Relaxed point defects in SnMg3Li2P4 (P-42m)

Each is one defect in a periodic cell, named by the atoms that it adds and removes. Nearby atoms may have rearranged, and its site needn't be the most stable one. Unless it was free, the lattice is the bulk crystal's, which may come from another functional.

One P vacancy (Li12Mg18P23Sn6, charge +3), loosely relaxed in r2SCAN:
59
Lattice="5.9331 -5.9331 5.974 5.9331 -5.9331 -5.974 5.9331 11.8661 0" pbc="T T T"
Li 8.9 0.079 -5.91
P 10.488 4.556 -4.581
P 7.428 1.507 -4.447
Mg 11.879 -2.951 -2.964
Mg 8.924 0.008 -2.965
Mg 11.898 2.933 -3.004
Mg 5.921 2.99 -2.968
Mg 8.861 5.955 -3.005
Mg 9.339 -6.289 -2.684
Mg 5.572 -2.534 -2.687
P 7.403 -7.385 -1.488
P 4.475 -4.469 -1.488
P 10.393 1.493 -1.47
P 16.256 1.539 -1.531
P 7.421 4.44 -1.469
P 7.46 10.327 -1.532
P 10.415 -4.436 -1.416
P 7.426 -1.456 -1.422
P 13.335 -1.477 -1.429
P 4.449 1.405 -1.426
Mg 3.2 3.193 -0.266
Li 11.709 -8.817 -0.089
Li 3.044 -0.153 -0.088
Sn 5.94 -5.926 0.014
Li 8.863 -5.861 0.031
Li 5.999 -3.006 0.03
Mg 8.917 -2.943 0.033
Li 11.887 -2.93 0.043
Mg 14.828 -2.948 0.015
Li 8.926 0.035 0.029
Sn 11.837 0.006 -0.004
Li 14.732 0.042 0.008
Li 6.025 2.958 0.044
Mg 8.917 2.966 0
Li 11.838 2.968 -0.021
Mg 14.734 2.98 0.036
Sn 5.937 5.906 -0.028
Li 8.897 5.895 -0.021
Li 5.959 8.802 0.011
Mg 8.902 8.798 0.027
Sn 11.9 -5.857 0.067
Sn 6.003 0.025 0.068
P 10.358 -7.382 1.402
P 4.474 -1.515 1.401
P 7.394 7.373 1.449
P 7.417 -4.447 1.463
P 10.384 -1.467 1.482
P 7.438 1.492 1.512
P 13.312 1.472 1.462
P 4.462 4.451 1.461
P 10.399 4.47 1.459
Mg 8.878 -5.896 2.94
Mg 5.973 -2.982 2.942
Mg 11.785 2.875 2.938
Mg 8.807 5.867 2.938
Mg 8.912 -0.004 3.01
P 10.367 1.473 4.547
P 7.343 -1.487 4.556
Sn 11.608 5.681 5.503

One P vacancy (Li12Mg18P23Sn6, charge -3), loosely relaxed in r2SCAN:
59
Lattice="5.9331 -5.9331 5.974 5.9331 -5.9331 -5.974 5.9331 11.8661 0" pbc="T T T"
Sn 6.236 -5.603 -5.046
P 10.393 -1.447 -4.47
P 10.302 4.372 -4.356
Mg 8.854 -5.882 -3.197
Mg 5.985 -3.007 -3.185
Mg 8.895 0.023 -2.991
Mg 11.859 2.947 -2.991
Mg 8.867 5.909 -2.986
P 10.392 -4.485 -1.565
P 7.408 -7.375 -1.518
P 4.497 -4.471 -1.514
P 13.393 -1.491 -1.457
P 7.366 -1.448 -1.528
P 10.408 1.447 -1.434
P 4.331 1.528 -1.365
P 7.351 4.466 -1.45
Li 11.721 -8.925 -0.056
Li 8.9 -5.935 -0.077
Mg 2.964 -2.952 -0.142
Li 5.928 -2.966 -0.068
Mg 8.889 -2.974 -0.13
Li 2.896 -0.164 -0.082
Mg 14.849 2.943 -0.127
Sn 11.854 -5.965 -0.035
Li 11.875 -3.016 -0.028
Sn 5.892 0.013 -0.026
Li 8.882 -0.009 -0.011
Sn 11.911 -0.033 0.002
Li 15.086 -0.016 0.011
Li 5.847 3.013 0.006
Mg 8.885 2.972 -0.025
Li 11.875 2.969 -0.002
Li 2.971 5.879 -0.002
Li 8.899 5.946 0.006
Sn 11.868 5.929 -0.019
Sn 5.922 6.013 0.032
Li 5.942 9.18 -0.006
Mg 14.846 -2.971 0.066
Mg 2.819 2.83 0.442
P 10.338 -7.375 1.406
P 7.43 -4.431 1.386
P 4.492 -1.518 1.406
P 10.366 -1.516 1.416
P 7.414 1.472 1.447
P 13.36 1.472 1.415
P 10.381 4.447 1.434
P 7.466 7.472 1.447
P 13.323 -4.454 1.468
Mg 8.841 -5.961 2.966
Mg 5.903 -3.027 2.978
Mg 11.799 -2.995 3.011
Mg 8.883 -0.051 3.007
Mg 5.957 2.984 2.976
Mg 11.937 3 2.983
Mg 8.974 6.018 3.003
P 7.435 -7.42 4.424
P 4.511 -4.467 4.502
P 10.362 1.506 4.493
P 7.448 -1.589 4.595

One P vacancy (Li12Mg18P23Sn6, charge -1), relaxed in r2SCAN:
59
Lattice="5.9331 -5.9331 5.974 5.9331 -5.9331 -5.974 5.9331 11.8661 0" pbc="T T T"
Sn 6.022 -5.834 -5.924
Li 8.914 -0.047 -5.943
P 10.421 -1.438 -4.464
P 7.397 1.463 -4.469
P 10.377 4.437 -4.524
Mg 8.895 -5.696 -3.044
Mg 6.165 -2.967 -3.026
Mg 11.871 -2.96 -2.961
Mg 8.92 0.024 -2.96
Mg 11.872 2.989 -3.022
Mg 8.915 5.916 -3.025
Mg 5.879 2.95 -2.949
P 7.435 -7.332 -1.532
P 4.529 -4.427 -1.537
P 7.398 4.456 -1.472
P 10.438 -4.47 -1.426
P 13.351 -1.494 -1.444
P 7.408 -1.409 -1.421
P 4.332 1.523 -1.354
P 10.413 1.489 -1.448
Li 11.742 -8.962 -0.091
Mg 2.972 -2.961 -0.085
Li 2.918 -0.109 -0.094
Mg 14.82 2.96 -0.093
Sn 11.887 -5.984 0.032
Sn 5.947 -5.912 -0.036
Li 8.93 -5.94 -0.02
Mg 8.908 -2.959 -0.025
Li 11.884 -2.991 0.028
Mg 14.826 -2.986 0.044
Li 5.932 -2.928 -0.01
Sn 5.894 0.043 0.022
Li 8.901 0.024 0.031
Sn 11.881 -0.007 -0.001
Li 14.894 -0.017 -0.037
Li 5.891 3.009 0.027
Mg 8.891 2.972 -0.005
Li 11.872 2.991 -0.032
Li 8.916 5.942 -0.038
Sn 5.936 5.966 -0.004
Li 5.917 8.959 -0.036
Mg 2.868 2.857 0.423
P 7.419 -4.445 1.438
P 13.351 1.485 1.425
P 10.395 4.47 1.418
P 7.445 7.443 1.428
P 10.423 -7.493 1.461
P 10.389 -1.483 1.46
P 4.398 -1.431 1.459
P 7.414 1.479 1.492
Mg 8.885 -5.975 2.982
Mg 5.887 -2.978 2.983
Mg 8.87 -0.071 3.028
Mg 11.849 2.946 2.957
Mg 8.877 5.933 2.955
P 13.318 4.405 4.439
P 10.328 7.396 4.431
P 10.347 1.466 4.501
P 7.436 -1.611 4.631

One P vacancy (Li12Mg18P23Sn6, charge -2, atomic moments summing to 0.3 μB), relaxed in r2SCAN:
59
Lattice="5.9331 -5.9331 5.974 5.9331 -5.9331 -5.974 5.9331 11.8661 0" pbc="T T T"
Sn 6.121 -5.764 -5.636
P 10.4 -1.458 -4.468
P 10.356 4.415 -4.476
Mg 8.888 -5.76 -3.127
Mg 6.099 -2.97 -3.116
Mg 11.872 -2.96 -2.978
Mg 8.912 0.019 -2.974
Mg 5.874 2.939 -2.953
Mg 11.869 2.974 -3.01
Mg 8.903 5.913 -3.013
P 7.431 -7.349 -1.542
P 10.419 -4.478 -1.485
P 4.514 -4.436 -1.542
P 13.366 -1.485 -1.453
P 7.39 -1.426 -1.47
P 7.384 4.454 -1.465
P 4.33 1.528 -1.357
P 10.409 1.477 -1.44
Li 11.726 -8.904 -0.061
Mg 2.973 -2.957 -0.095
Mg 8.899 -2.966 -0.07
Li 2.957 -0.137 -0.086
Mg 14.831 2.96 -0.101
Sn 11.87 -5.97 0.023
Sn 5.944 -5.919 -0.046
Li 8.915 -5.934 -0.046
Li 11.878 -3.002 0.005
Mg 14.834 -2.982 0.038
Li 5.933 -2.946 -0.039
Sn 5.897 0.027 0.005
Li 8.889 0.01 0.014
Sn 11.887 -0.014 0.006
Li 14.94 -0.021 -0.022
Li 5.867 3.005 0.019
Mg 8.887 2.973 -0.001
Li 11.872 2.985 -0.017
Li 2.978 5.876 0.018
Li 8.912 5.946 -0.022
Sn 5.931 5.976 0.018
Li 5.92 8.997 -0.028
Mg 2.819 2.822 0.456
P 7.416 -4.439 1.414
P 4.455 -1.483 1.446
P 10.376 -1.497 1.442
P 13.355 1.483 1.421
P 10.395 4.466 1.426
P 7.464 7.455 1.446
P 10.356 -7.425 1.454
P 13.34 -4.456 1.495
P 7.412 1.478 1.476
Mg 8.852 -5.955 2.982
Mg 5.906 -2.999 2.988
Mg 8.866 -0.066 3.02
Mg 11.884 2.977 2.97
Mg 8.93 5.973 2.98
P 10.355 1.48 4.488
P 13.316 4.443 4.469
P 10.4 7.386 4.49
P 7.441 -1.602 4.623

One Sn vacancy (Li12Mg18P24Sn5, charge -4), relaxed in r2SCAN:
59
Lattice="5.9331 -5.9331 5.974 5.9331 -5.9331 -5.974 5.9331 11.8661 0" pbc="T T T"
P 7.548 -4.318 -4.312
P 10.251 4.314 -4.314
Mg 8.89 -5.904 -3.007
Mg 5.975 -2.965 -3.002
Mg 8.898 -0.003 -2.976
Mg 5.926 2.965 -2.983
Mg 11.821 2.96 -3.003
Mg 8.908 5.899 -3.008
P 4.465 -4.455 -1.452
P 13.387 -1.548 -1.455
P 4.41 1.544 -1.456
P 13.333 4.449 -1.455
P 10.44 -4.518 -1.444
P 7.373 -1.423 -1.428
P 10.423 1.416 -1.427
P 7.358 4.512 -1.447
Mg 8.894 -2.993 -0.057
Mg 2.944 -2.913 -0.129
Mg 14.852 2.909 -0.129
Mg 8.903 2.987 -0.057
Li 11.877 -9.576 0.005
Sn 11.874 -6.078 0
Li 8.899 -5.985 0.005
Li 11.886 -3.053 -0.011
Li 5.908 -2.953 0.006
Sn 11.958 -0.052 -0.007
Li 2.312 0.03 -0.003
Sn 5.839 0.047 -0.008
Li 8.898 -0.003 0.01
Li 15.479 -0.035 -0.004
Li 11.889 2.948 0.005
Li 5.911 3.047 -0.011
Sn 11.865 5.93 -0.031
Li 8.897 5.978 0.005
Sn 5.924 6.071 -0.001
Li 5.92 9.567 0.003
Mg 14.837 -2.98 0.15
Mg 2.96 2.975 0.148
P 10.368 -7.474 1.431
P 7.421 -4.45 1.422
P 4.436 -1.458 1.424
P 10.396 -1.503 1.431
P 7.401 1.497 1.43
P 13.362 1.452 1.423
P 10.376 4.444 1.422
P 7.429 7.469 1.431
P 13.297 -4.539 1.47
P 4.501 4.533 1.469
Mg 8.9 -5.991 2.988
Mg 5.865 -2.978 2.984
Mg 8.899 -0.002 2.985
Mg 5.939 2.963 2.991
Mg 11.934 2.973 2.984
Mg 8.896 5.986 2.987
P 7.5 -7.492 4.335
P 10.296 7.489 4.334
P 7.46 -1.532 4.499
P 10.338 1.528 4.502
Li 8.899 -0.002 5.941

One interstitial P atom (Li12Mg18P25Sn6, charge +1), relaxed in r2SCAN:
61
Lattice="5.9331 -5.9331 5.974 5.9331 -5.9331 -5.974 5.9331 11.8661 0" pbc="T T T"
P 7.288 -4.588 -4.657
P 10.439 4.363 -4.575
Mg 6.067 -1.906 -3.057
Mg 8.9 5.78 -3.069
Mg 8.837 -6 -3.006
Mg 11.869 -2.891 -2.986
Mg 8.982 0.119 -2.973
Mg 11.968 2.916 -3.032
P 6.643 -4.231 -2.561
P 4.652 -4.644 -1.636
P 10.365 -4.421 -1.579
P 13.358 -1.493 -1.454
P 10.476 1.498 -1.457
P 7.426 4.392 -1.484
P 4.42 1.473 -1.396
P 13.369 4.355 -1.44
P 7.509 -1.169 -1.273
Sn 11.848 -5.885 -0.173
Mg 3.06 -3.001 -0.182
Li 11.795 -8.916 -0.056
Li 8.856 -5.844 -0.134
Li 6.021 -2.922 -0.11
Mg 8.906 -2.939 -0.075
Sn 5.951 5.905 -0.054
Li 5.977 8.827 -0.058
Li 11.859 -2.971 -0.014
Mg 14.83 -3.022 -0.018
Li 2.968 -0.123 -0.049
Sn 11.893 -0.04 0.006
Li 14.835 -0.047 -0.032
Mg 8.923 2.938 -0.014
Li 11.894 2.893 0.003
Mg 14.825 2.892 0
Mg 2.954 2.995 0.028
Li 5.949 2.99 0.018
Li 8.945 5.783 -0.02
Li 8.988 0.124 0.091
Sn 11.901 5.785 0.08
Sn 5.936 0.116 0.168
P 10.314 -7.294 1.29
P 7.524 7.374 1.322
P 13.296 -4.503 1.422
P 7.395 -4.437 1.388
P 4.451 -1.523 1.409
P 10.396 -1.505 1.451
P 13.38 1.403 1.472
P 10.39 4.37 1.503
P 4.454 4.493 1.461
P 7.448 1.56 1.562
Mg 8.873 -5.856 2.922
Mg 5.914 -3.006 2.934
Mg 11.837 -3.008 2.982
Mg 8.908 -0.047 2.993
Mg 11.873 2.855 2.959
Mg 8.885 5.892 2.955
P 13.384 4.399 4.379
P 7.393 -1.523 4.483
P 10.391 1.429 4.5
P 10.367 7.37 4.459
Sn 11.809 5.794 5.795
Li 8.886 -0.022 5.972

One interstitial P atom (Li12Mg18P25Sn6, charge -1), loosely relaxed in r2SCAN:
61
Lattice="5.9331 -5.9331 5.974 5.9331 -5.9331 -5.974 5.9331 11.8661 0" pbc="T T T"
P 10.283 4.345 -4.663
P 7.438 1.439 -4.503
P 6.611 -5.23 -4.191
P 8.185 -3.677 -4.081
Mg 9.039 5.964 -3.05
Mg 11.744 -3.017 -3.011
Mg 8.905 -0.055 -3
Mg 5.986 2.989 -3.009
Mg 11.869 3.056 -3.039
Mg 8.894 -5.876 -2.921
Mg 6.014 -2.928 -2.919
P 13.265 -1.522 -1.517
P 4.499 1.484 -1.501
P 10.397 1.481 -1.495
P 7.477 4.499 -1.514
P 7.422 -7.419 -1.385
P 10.421 -4.52 -1.361
P 4.485 -4.418 -1.39
P 7.39 -1.412 -1.367
Mg 3.144 3.14 -0.199
Mg 14.767 -3.032 -0.094
Li 14.758 -0.043 -0.063
Sn 5.997 5.989 -0.062
Li 5.925 8.862 -0.054
Li 8.92 -5.961 0.049
Mg 8.893 -2.975 0.005
Li 11.85 -3.008 0.007
Mg 2.973 -2.905 0.016
Li 5.938 -2.922 0.045
Li 8.89 0.034 0.007
Sn 11.85 -0.02 -0.035
Mg 14.859 2.929 0.023
Li 6.014 3.016 -0.025
Mg 8.92 2.986 -0.038
Li 11.882 2.951 -0.027
Li 8.932 5.972 -0.026
Sn 11.892 -5.988 0.072
Sn 5.948 -5.921 0.054
Sn 5.92 0.06 0.062
Li 12.029 -9.108 0.206
Li 2.78 0.184 0.198
P 13.349 1.424 1.428
P 4.55 4.55 1.367
P 7.419 7.468 1.431
P 10.425 -7.481 1.488
P 7.419 -4.444 1.509
P 10.393 -1.478 1.452
P 4.417 -1.401 1.478
P 7.418 1.544 1.478
P 10.379 4.444 1.454
Mg 11.86 2.899 2.912
Mg 8.797 5.895 2.918
Mg 8.95 -5.955 2.993
Mg 5.875 -2.939 2.99
Mg 8.873 -0.008 2.962
P 10.385 1.457 4.449
P 13.368 4.359 4.369
P 10.265 7.407 4.369
P 7.381 -1.478 4.479
Sn 11.699 5.766 5.628
Li 8.92 0.029 5.956

One interstitial P atom (Li12Mg18P25Sn6, charge -3), loosely relaxed in r2SCAN:
61
Lattice="5.9331 -5.9331 5.974 5.9331 -5.9331 -5.974 5.9331 11.8661 0" pbc="T T T"
P 7.176 -4.679 -4.678
P 10.333 4.378 -4.616
P 7.516 1.391 -4.39
Mg 9.037 5.982 -3.061
P 8.902 -2.975 -2.988
Mg 5.933 2.922 -2.966
Mg 11.865 2.965 -3.039
Mg 8.863 -5.639 -2.945
Mg 6.25 -2.972 -2.947
Mg 11.548 -2.964 -2.946
Mg 8.934 -0.3 -2.945
P 7.531 4.484 -1.598
P 7.414 -7.371 -1.461
P 4.551 -4.407 -1.46
P 13.247 -1.531 -1.46
P 10.385 1.433 -1.461
P 4.372 1.594 -1.34
P 10.593 -4.692 -1.245
P 7.205 -1.244 -1.248
Mg 8.898 -2.968 -0.328
Sn 6.041 6.035 -0.218
Li 14.762 -0.042 -0.073
Li 11.865 2.964 -0.062
Li 8.967 5.97 -0.073
Li 5.932 8.899 -0.085
Li 11.83 -9.024 0.001
Mg 8.904 -8.905 -0.017
Sn 5.973 -5.894 0.023
Mg 14.775 -3.04 -0.028
Mg 3.023 -2.897 -0.031
Li 2.861 0.008 -0.007
Sn 11.823 -0.045 0.023
Mg 8.892 2.968 -0.021
Li 5.966 3.087 0.002
Li 3.067 5.919 -0.006
Li 9.003 -5.975 0.061
Li 11.86 -3.105 0.071
Li 5.938 -2.833 0.068
Li 8.792 0.036 0.062
Sn 11.986 -6.094 0.201
Sn 5.815 0.153 0.192
Mg 2.964 2.966 0.36
P 4.688 4.677 1.296
P 7.464 -4.403 1.431
P 10.333 -1.535 1.432
P 13.35 1.458 1.425
P 10.377 4.472 1.423
P 7.464 7.486 1.356
P 10.424 -7.559 1.588
P 4.354 -1.395 1.58
P 7.371 1.617 1.584
Mg 11.864 2.967 2.891
Mg 8.758 5.882 2.913
Mg 8.978 -5.891 3.003
Mg 5.931 -2.926 3.009
Mg 8.82 -0.043 3.004
P 10.373 1.537 4.376
P 13.358 4.396 4.375
P 10.263 7.379 4.378
P 7.492 -1.598 4.631
Sn 11.755 5.83 5.755

One interstitial P atom (Li12Mg18P25Sn6, charge +2, atomic moments summing to 0.5 μB), relaxed in r2SCAN:
61
Lattice="5.9331 -5.9331 5.974 5.9331 -5.9331 -5.974 5.9331 11.8661 0" pbc="T T T"
P 10.427 4.412 -4.566
P 7.245 -4.478 -4.515
Mg 5.991 -2.29 -3.088
Mg 8.855 5.812 -3.086
Mg 9.099 -6.094 -2.968
Mg 8.956 0.091 -3.006
Mg 11.931 2.919 -3.047
P 6.763 -4.678 -2.41
P 4.667 -4.616 -1.652
P 10.42 -4.442 -1.545
P 13.357 -1.475 -1.466
P 10.451 1.49 -1.487
P 7.412 4.423 -1.498
P 13.325 4.434 -1.453
P 7.458 -1.3 -1.409
P 4.405 1.501 -1.394
Mg 3.02 -2.96 -0.163
Li 11.764 -8.868 -0.079
Sn 11.887 -5.884 -0.087
Li 8.874 -5.84 -0.095
Li 6.037 -2.968 -0.115
Mg 8.924 -2.943 -0.104
Mg 8.899 2.924 -0.064
Sn 5.945 5.931 -0.066
Li 5.956 8.867 -0.06
Li 11.882 -2.957 -0.019
Mg 14.831 -2.987 -0.028
Li 2.969 -0.072 -0.043
Sn 11.873 -0.027 -0.017
Li 14.818 -0.016 -0.044
Li 8.949 0.057 0.024
Li 11.842 2.903 -0.016
Mg 14.817 2.93 -0.017
Li 5.948 3.001 0.011
Li 8.906 5.785 -0.019
Sn 5.949 0.086 0.051
Mg 2.998 3.043 0.061
Sn 11.892 5.811 0.222
P 10.312 -7.306 1.331
P 7.515 7.404 1.316
P 13.321 -4.455 1.441
P 7.43 -4.416 1.42
P 4.49 -1.539 1.356
P 10.381 -1.497 1.424
P 13.355 1.451 1.441
P 7.442 1.508 1.489
P 10.338 4.373 1.507
P 4.493 4.511 1.469
Mg 5.952 -2.974 2.947
Mg 8.902 -5.853 2.954
Mg 11.824 -2.981 2.972
Mg 8.911 -0.038 2.976
Mg 11.866 2.887 2.969
Mg 5.972 3.018 2.967
Mg 8.858 5.929 2.962
P 7.425 -7.404 4.414
P 7.41 -1.515 4.522
P 10.384 1.456 4.489
P 10.37 7.415 4.451
Sn 11.784 5.858 5.831
Li 8.907 0.016 5.969

One interstitial P atom (Li12Mg18P25Sn6, charge +4, atomic moments summing to 0.4 μB), relaxed in r2SCAN:
61
Lattice="5.9331 -5.9331 5.974 5.9331 -5.9331 -5.974 5.9331 11.8661 0" pbc="T T T"
Li 8.9 0 -5.905
P 7.225 -4.645 -4.377
P 10.427 -1.464 -4.445
P 7.373 1.465 -4.445
P 10.577 4.645 -4.377
P 5.936 -5.934 -2.984
Mg 9.229 -5.95 -3.015
Mg 5.892 -2.657 -3.015
Mg 8.899 0 -2.972
Mg 11.908 2.656 -3.016
Mg 8.573 5.952 -3.016
P 7.235 -7.218 -1.607
P 10.562 7.221 -1.605
P 10.441 -4.414 -1.462
P 7.422 -1.455 -1.453
P 10.378 1.456 -1.454
P 7.359 4.416 -1.463
P 13.403 -1.461 -1.372
P 4.397 1.463 -1.373
Mg 8.913 -8.903 -0.041
Li 11.802 -8.887 -0.019
Sn 11.893 -5.896 -0.011
Li 8.904 -5.794 -0.047
Li 6.055 -2.981 -0.043
Mg 8.952 -2.911 -0.027
Li 2.965 -0.08 -0.013
Sn 5.96 0.014 0.003
Li 8.9 0.001 0.045
Sn 11.839 -0.015 0.003
Li 14.834 0.082 -0.014
Mg 8.847 2.912 -0.028
Li 11.743 2.981 -0.041
Li 8.897 5.797 -0.049
Sn 5.907 5.897 -0.011
Li 5.998 8.888 -0.019
Mg 8.887 8.903 -0.043
Mg 14.764 -3.031 0.063
Li 11.877 -2.949 0.058
Li 5.923 2.949 0.057
Mg 3.037 3.032 0.063
Sn 5.932 -5.932 0.338
P 10.319 -7.358 1.36
P 4.499 -1.561 1.372
P 13.299 1.562 1.371
P 7.481 7.36 1.359
P 7.475 -4.399 1.501
P 10.385 -1.456 1.49
P 7.415 1.456 1.49
P 10.325 4.399 1.501
Mg 8.951 -5.897 2.978
Mg 11.785 -2.995 3.017
Mg 5.993 -2.904 2.979
Mg 8.9 0 3.03
Mg 11.806 2.905 2.979
Mg 6.015 2.995 3.017
Mg 8.848 5.899 2.977
P 4.428 -4.411 4.403
P 13.372 4.412 4.402
P 7.423 -1.511 4.592
P 10.376 1.512 4.592
Sn 5.933 -5.932 5.653

One interstitial P atom (Li12Mg18P25Sn6, charge -2, atomic moments summing to 0.5 μB), loosely relaxed in r2SCAN:
61
Lattice="5.9331 -5.9331 5.974 5.9331 -5.9331 -5.974 5.9331 11.8661 0" pbc="T T T"
P 7.229 -4.62 -4.647
P 10.381 4.427 -4.614
P 7.512 1.415 -4.403
Mg 9.022 5.977 -3.056
Mg 6.162 -2.977 -2.958
P 8.853 -2.947 -2.972
Mg 8.936 -0.226 -2.957
Mg 5.948 2.925 -2.968
Mg 11.865 2.963 -3.038
Mg 8.848 -5.694 -2.94
Mg 11.603 -2.951 -2.947
P 7.525 4.468 -1.59
P 7.411 -7.378 -1.461
P 4.533 -4.417 -1.453
P 13.265 -1.524 -1.457
P 10.388 1.436 -1.461
P 4.422 1.538 -1.361
P 10.542 -4.634 -1.294
P 7.253 -1.304 -1.305
Mg 8.898 -2.973 -0.165
Sn 6.012 5.994 -0.226
Li 14.783 -0.026 -0.064
Li 11.866 2.962 -0.053
Li 8.951 5.952 -0.063
Li 5.936 8.895 -0.074
Li 11.823 -8.993 -0.005
Li 8.98 -5.977 0.05
Sn 5.963 -5.906 0.021
Mg 14.803 -3.008 -0.014
Mg 3 -2.929 -0.011
Li 2.887 -0.013 -0.003
Li 8.817 0.036 0.046
Sn 11.837 -0.036 0.02
Mg 8.901 2.966 -0.018
Mg 14.831 2.959 -0.017
Li 5.978 3.06 -0.003
Li 3.044 5.943 -0.006
Li 11.879 -3.075 0.054
Li 5.922 -2.863 0.053
Sn 11.956 -6.046 0.194
Sn 5.851 0.107 0.208
Mg 2.96 2.973 0.213
P 4.631 4.622 1.324
P 13.349 1.458 1.429
P 10.381 4.468 1.429
P 7.424 7.437 1.363
P 7.445 -4.422 1.457
P 10.352 -1.518 1.455
P 10.415 -7.535 1.565
P 4.356 -1.414 1.577
P 7.38 1.602 1.574
Mg 11.865 2.963 2.899
Mg 8.777 5.884 2.92
Mg 8.968 -5.915 3.003
Mg 5.918 -2.932 3.006
Mg 8.836 -0.021 3.003
P 10.372 1.534 4.395
P 13.369 4.389 4.388
P 10.278 7.389 4.389
P 7.452 -1.548 4.599
Sn 11.799 5.86 5.743

One interstitial Sn atom (Li12Mg18P24Sn7, charge +4), loosely relaxed in r2SCAN:
61
Lattice="5.9331 -5.9331 5.974 5.9331 -5.9331 -5.974 5.9331 11.8661 0" pbc="T T T"
P 7.362 -4.379 -4.61
P 7.47 1.553 -4.459
P 10.38 4.487 -4.493
Mg 8.528 -5.916 -3.023
Mg 5.87 -3.04 -3.008
Mg 11.827 -2.607 -3.024
Mg 8.959 0.04 -3.01
Mg 11.79 2.948 -2.976
Mg 8.888 5.945 -2.966
P 7.443 -1.526 -1.599
P 4.404 1.54 -1.601
P 10.456 -4.543 -1.469
P 13.354 -1.447 -1.454
P 16.285 1.464 -1.456
P 13.284 4.42 -1.464
P 4.429 -4.425 -1.413
P 1.504 -1.46 -1.406
P 10.339 1.476 -1.409
P 7.413 4.447 -1.417
Sn 5.922 0.009 -0.401
Li 5.975 -2.989 -0.054
Li 8.909 -0.057 -0.052
Li 5.87 3.004 -0.054
Li 11.735 -8.892 -0.034
Li 8.87 -6.053 -0.036
Li 14.835 -5.791 -0.04
Li 11.968 -2.957 -0.033
Mg 8.859 -2.934 -0.016
Mg 14.873 -2.902 -0.023
Sn 11.882 0.033 -0.012
Li 14.821 0.01 0.04
Sn 17.761 -0.014 -0.014
Li 2.939 0.072 -0.048
Mg 14.766 2.923 -0.03
Mg 2.981 2.955 -0.034
Li 11.847 2.958 0.043
Mg 8.964 3.051 0.012
Li 8.886 5.942 0.045
Sn 11.82 5.908 -0.024
Sn 5.953 5.977 -0.027
Mg 8.809 8.834 0.019
Li 5.928 8.927 0.045
Sn 11.852 -5.925 0.393
P 7.454 -4.494 1.36
P 10.416 -1.53 1.371
P 4.54 -1.375 1.431
P 7.307 1.393 1.43
P 4.385 4.51 1.353
P 10.304 -7.471 1.514
P 13.331 1.469 1.478
P 10.406 4.477 1.504
P 7.365 7.405 1.505
Mg 5.941 -3.301 2.948
Mg 9.245 0.015 2.947
Mg 8.818 -5.958 2.967
Mg 11.907 -2.875 2.967
Sn 5.921 0.013 2.969
Mg 11.919 3.006 2.998
Mg 8.886 5.94 2.985
P 7.311 -1.365 4.502
P 10.423 1.538 4.513

P in place of one Li atom (Li11Mg18P25Sn6, charge +4), relaxed in r2SCAN:
60
Lattice="5.9331 -5.9331 5.974 5.9331 -5.9331 -5.974 5.9331 11.8661 0" pbc="T T T"
Li 8.881 0.04 -5.945
P 7.582 -4.695 -4.709
P 10.335 4.421 -4.472
Mg 11.838 -2.953 -2.98
Mg 8.947 0.039 -2.994
Mg 11.89 2.952 -2.98
Mg 8.868 5.943 -2.972
Mg 8.897 -5.933 -2.841
Mg 5.76 -2.69 -2.828
P 4.506 -4.463 -1.501
P 10.383 -4.444 -1.457
P 7.484 -1.481 -1.453
P 13.327 -1.5 -1.476
P 10.402 1.499 -1.474
P 13.345 4.442 -1.457
P 16.245 1.479 -1.45
P 7.43 4.45 -1.397
P 1.64 -1.212 -1.279
P 4.288 1.212 -1.277
Sn 11.864 -0.002 -0.06
Li 11.82 -8.878 -0.028
Li 8.898 -5.935 -0.049
Sn 11.855 -5.9 -0.018
Li 5.976 -2.99 -0.029
Mg 8.947 -2.958 0.03
Li 11.854 -2.962 -0.044
Mg 14.781 -2.968 0.012
P 2.964 0 -0.004
Sn 6.166 0.012 0.025
Li 9.004 0.04 0.004
Li 14.726 -0.043 0.005
Sn 17.564 -0.015 0.036
Mg 8.95 2.967 0.016
Li 11.876 2.959 -0.043
Mg 14.781 2.957 0.032
Mg 2.963 3.105 -0.046
Sn 5.932 5.931 0.017
Li 8.917 5.895 0.031
Sn 11.875 5.899 -0.019
Mg 8.897 8.762 -0.044
Li 5.967 2.979 0.067
Li 5.895 8.884 0.069
P 4.282 -1.233 1.261
P 10.393 -7.421 1.406
P 7.403 -4.445 1.406
P 13.332 1.441 1.45
P 4.448 4.453 1.448
P 7.415 7.41 1.449
P 13.306 -4.474 1.491
P 10.398 -1.446 1.45
P 7.461 1.509 1.503
P 10.428 4.473 1.496
Mg 8.897 -5.933 2.818
Mg 12.099 -2.67 2.801
Mg 11.64 2.672 2.805
Mg 8.931 -0.012 3.001
Mg 8.85 5.894 2.982
Mg 6.101 -3.245 3.146
P 7.355 -1.469 4.47
P 10.371 1.482 4.574
